Relaxed structures from a DFT study of Al substituting for Cu at the asymmetric 37° grain boundary (-4 -3 5)/(-1 0 1) in θ-CuAl2

They can include metastable forms and reference structures, such as a clean host or a free molecule. Learned potentials proposed many of the starting structures, and made any amorphous part.

The guest in the perfect crystal (Al97Cu47), relaxed in r2SCAN:
144
Lattice="12.9551 0 0 -0.4446 12.9475 0 -6.393 -6.3407 12.3674" pbc="T T T"
Al 7.594 6.522 0.248
Al 3.363 2.299 0.264
Al 11.751 10.832 0.251
Cu 8.586 0.076 0.394
Cu -0.226 4.394 0.391
Cu 3.95 8.686 0.395
Al 6.256 3.654 0.525
Al 10.428 7.947 0.528
Al 1.546 12.225 0.563
Al 10.426 5.295 1.024
Al 1.642 9.584 1.029
Al 6.34 1.028 1.075
Cu -0.243 0.226 1.166
Cu 3.956 4.553 1.168
Cu 8.123 8.848 1.162
Al 9.102 2.407 1.308
Al 0.308 6.714 1.304
Al 4.519 10.953 1.372
Al 11.75 2.498 1.801
Al 2.963 6.801 1.802
Al 7.164 11.126 1.8
Cu 3.957 0.354 1.907
Cu 8.122 4.679 1.934
Cu -0.666 8.988 1.936
Al 10.435 -0.403 2.088
Al 1.641 3.923 2.081
Al 5.819 8.23 2.082
Al 1.642 1.267 2.561
Al 5.815 5.584 2.572
Al 9.984 9.888 2.568
Cu 8.144 0.496 2.725
Cu -0.666 4.819 2.712
Cu 3.495 9.111 2.723
Al 4.492 2.687 2.847
Al 8.656 7.003 2.851
Al -0.138 11.321 2.854
Al 2.968 -1.541 3.337
Al 7.148 2.778 3.347
Al -1.645 7.091 3.342
Cu -0.662 0.653 3.486
Cu 3.508 4.961 3.485
Cu 7.678 9.276 3.483
Al 5.818 -0.122 3.622
Al 9.983 4.207 3.623
Al 1.192 8.507 3.629
Al 9.986 1.556 4.122
Al 1.195 5.858 4.117
Al 5.365 10.175 4.121
Cu 3.509 0.786 4.243
Cu 7.676 5.103 4.252
Cu -1.109 9.419 4.252
Al 8.658 -1.346 4.406
Al -0.129 2.978 4.401
Al 4.039 7.286 4.406
Al -1.64 -1.249 4.884
Al 2.528 3.06 4.88
Al 6.698 7.377 4.883
Cu 7.676 0.932 5.033
Cu -1.111 5.25 5.032
Cu 3.054 9.564 5.032
Al 1.203 0.177 5.163
Al 5.369 4.483 5.166
Al 9.539 8.801 5.166
Al 1.194 -2.475 5.657
Al 5.367 1.83 5.655
Al 9.536 6.149 5.662
Cu -1.109 1.077 5.8
Cu 3.058 5.388 5.797
Cu 7.229 9.705 5.799
Al 4.038 -1.055 5.936
Al 8.212 3.258 5.941
Al -0.582 7.575 5.945
Al 6.691 -0.964 6.431
Al -2.088 3.354 6.435
Al 2.076 7.665 6.43
Cu -1.112 -3.094 6.565
Cu 3.061 1.219 6.566
Cu 7.228 5.53 6.566
Al -3.414 0.465 6.714
Al 0.75 4.778 6.716
Al 4.921 9.093 6.715
Al -3.423 -2.188 7.193
Al 0.756 2.125 7.198
Al 4.918 6.437 7.192
Cu 3.058 -2.952 7.346
Cu 7.23 1.363 7.347
Cu -1.558 5.681 7.355
Al -0.572 -0.765 7.478
Al 3.589 3.545 7.481
Al 7.759 7.86 7.478
Al 2.085 -0.677 7.973
Al 6.242 3.629 7.967
Al -2.542 7.956 7.975
Cu 7.229 -2.806 8.115
Cu -1.548 1.509 8.114
Cu 2.615 5.825 8.111
Al 0.754 -3.565 8.251
Al 4.923 0.746 8.256
Al -3.865 5.058 8.26
Al 4.922 -1.905 8.749
Al -3.861 2.402 8.746
Al 0.307 6.729 8.752
Cu -1.562 -2.646 8.873
Cu 2.616 1.647 8.886
Cu 6.762 5.953 8.876
Al 7.76 -0.481 9.031
Al -1.016 3.835 9.037
Al 3.155 8.153 9.024
Al 6.25 -4.703 9.517
Al -2.538 -0.386 9.51
Al 1.644 3.922 9.514
Cu 2.619 -2.52 9.663
Cu 6.783 1.791 9.663
Cu -2.007 6.115 9.692
Al -3.861 -3.261 9.796
Al 0.316 1.029 9.798
Al 4.473 5.339 9.795
Al -4.389 7.041 10.227
Al 0.313 -1.619 10.29
Al 4.476 2.688 10.294
Cu 6.785 -2.379 10.437
Cu -1.988 1.913 10.433
Cu 2.194 6.259 10.429
Al -0.973 -4.431 10.525
Al 3.152 -0.195 10.577
Al -5.656 4.12 10.571
Al -3.011 4.113 11.035
Al 1.66 -4.422 11.07
Al 5.808 -0.107 11.068
Cu -2 -2.217 11.203
Cu 2.174 2.075 11.207
Cu 6.321 6.392 11.204
Al -4.308 1.314 11.348
Al -0.037 5.587 11.332
Al 4.48 -2.988 11.35
Al 4.478 -5.64 11.839
Al -4.313 -1.333 11.845
Al -0.137 2.955 11.844
Cu 2.173 -2.093 11.982
Cu 6.34 2.218 11.983
Al -2.443 6.535 11.983
Al -5.661 -4.227 12.125
Al -1.455 0.09 12.126
Al 2.71 4.4 12.118
